Relaxed surfaces of Ga8O11F2 (C2/m)

Miller indices refer to the conventional cell with roughly a = 12.2 Å, b = 3.1 Å, c = 23.9 Å, beta = 96.4°. A slab's termination, or an adsorbate's site, needn't be the most stable one. Unless it was free, the lattice is the bulk crystal's, which may come from another functional.

A (001) slab (4 F, 16 Ga and 22 O atoms), relaxed in r2SCAN+rVV10:
42
Lattice="3.0497 0 0 -1.5249 6.0953 0 0 0 37.1245" pbc="T T F"
F 0 0.56 6.892
F 0 4.558 8.01
Ga 0 1.404 8.397
O 1.525 2.404 8.689
Ga 1.525 4.256 9.127
O 0 0.047 9.753
O 0 4.092 10.489
Ga 0 5.991 11.148
O 1.525 1.794 11.483
Ga 0 2.766 11.795
O 1.525 5.632 12.311
O 0 3.245 13.558
Ga 1.525 6.09 14.082
O 1.525 0.984 14.372
Ga 1.525 2.885 14.71
O 1.525 4.766 15.395
O 0 2.715 16.105
Ga 0 4.595 16.793
O 1.525 0.402 17.125
Ga 0 1.388 17.411
O 1.525 4.236 17.945
O 0 1.859 19.18
Ga 1.525 4.707 19.713
O 0 5.693 20
Ga 1.525 1.5 20.332
O 1.525 3.38 21.02
O 0 1.329 21.729
Ga 0 3.21 22.414
O 0 5.112 22.752
Ga 0 0.005 23.042
O 1.525 2.851 23.566
O 0 0.463 24.813
Ga 1.525 3.329 25.33
O 0 4.301 25.641
Ga 1.525 0.104 25.976
O 1.525 2.003 26.635
O 1.525 6.048 27.371
Ga 0 1.839 27.998
O 0 3.691 28.436
Ga 1.525 4.692 28.727
F 1.525 1.537 29.115
F 1.525 5.535 30.233

A (001) slab (8 F, 32 Ga and 44 O atoms), relaxed in r2SCAN+rVV10 with the first 44 atoms held:
84
Lattice="3.0497 0 0 -1.5249 6.0953 0 0 0 60.8777" pbc="T T F"
O 1.525 4.229 17.937
O 0 1.866 19.187
Ga 1.525 4.699 19.71
O 0 5.688 20.001
Ga 1.525 1.493 20.342
O 1.525 3.379 21.029
O 0 1.321 21.738
Ga 0 3.209 22.419
O 0 5.111 22.772
Ga 0 0.008 23.071
O 1.525 2.832 23.572
O 0 0.464 24.849
Ga 1.525 3.325 25.331
O 0 4.297 25.643
Ga 1.525 0.09 26.021
O 1.525 2.012 26.654
O 1.525 6.05 27.421
Ga 0 1.863 27.997
O 0 3.747 28.411
Ga 1.525 4.679 28.816
F 1.525 1.598 29.119
F 1.525 5.904 30.155
F 1.525 3.639 30.723
F 0 1.85 31.758
Ga 1.525 4.865 32.062
O 0 5.796 32.467
Ga 1.525 1.585 32.88
O 1.525 3.493 33.457
O 0 1.436 34.224
Ga 0 3.358 34.857
O 0 5.246 35.235
Ga 0 0.123 35.547
O 1.525 2.984 36.029
O 0 0.616 37.306
Ga 1.525 3.44 37.807
O 0 4.433 38.106
Ga 1.525 0.239 38.459
O 1.525 2.127 39.139
O 0 0.069 39.849
Ga 0 1.955 40.536
O 0 3.856 40.877
Ga 1.525 4.844 41.168
O 1.525 1.582 41.691
O 1.525 5.314 42.94
F 0 0.553 6.891
F 0 4.551 8.01
Ga 0 1.396 8.397
O 1.525 2.397 8.689
Ga 1.525 4.248 9.127
O 0 0.041 9.753
O 0 4.086 10.49
Ga 0 5.985 11.147
O 1.525 1.788 11.484
Ga 0 2.761 11.796
O 1.525 5.626 12.31
O 0 3.239 13.559
Ga 1.525 6.087 14.081
O 1.525 0.979 14.373
Ga 1.525 2.879 14.712
O 1.525 4.764 15.394
O 0 2.711 16.104
Ga 0 4.595 16.789
O 1.525 0.401 17.131
Ga 0 1.389 17.418
Ga 1.525 2.059 43.46
O 0 3.047 43.747
Ga 0 4.948 44.089
O 1.525 0.737 44.773
O 1.525 4.78 45.484
Ga 0 0.569 46.166
O 0 2.469 46.505
Ga 1.525 3.457 46.797
O 1.525 0.209 47.319
O 1.525 3.917 48.567
Ga 1.525 0.687 49.082
O 0 1.66 49.394
Ga 0 3.558 49.73
O 0 5.457 50.388
O 1.525 3.407 51.125
Ga 1.525 5.295 51.751
O 0 1.051 52.189
Ga 1.525 2.052 52.481
F 0 4.992 52.867
F 1.525 2.895 53.986
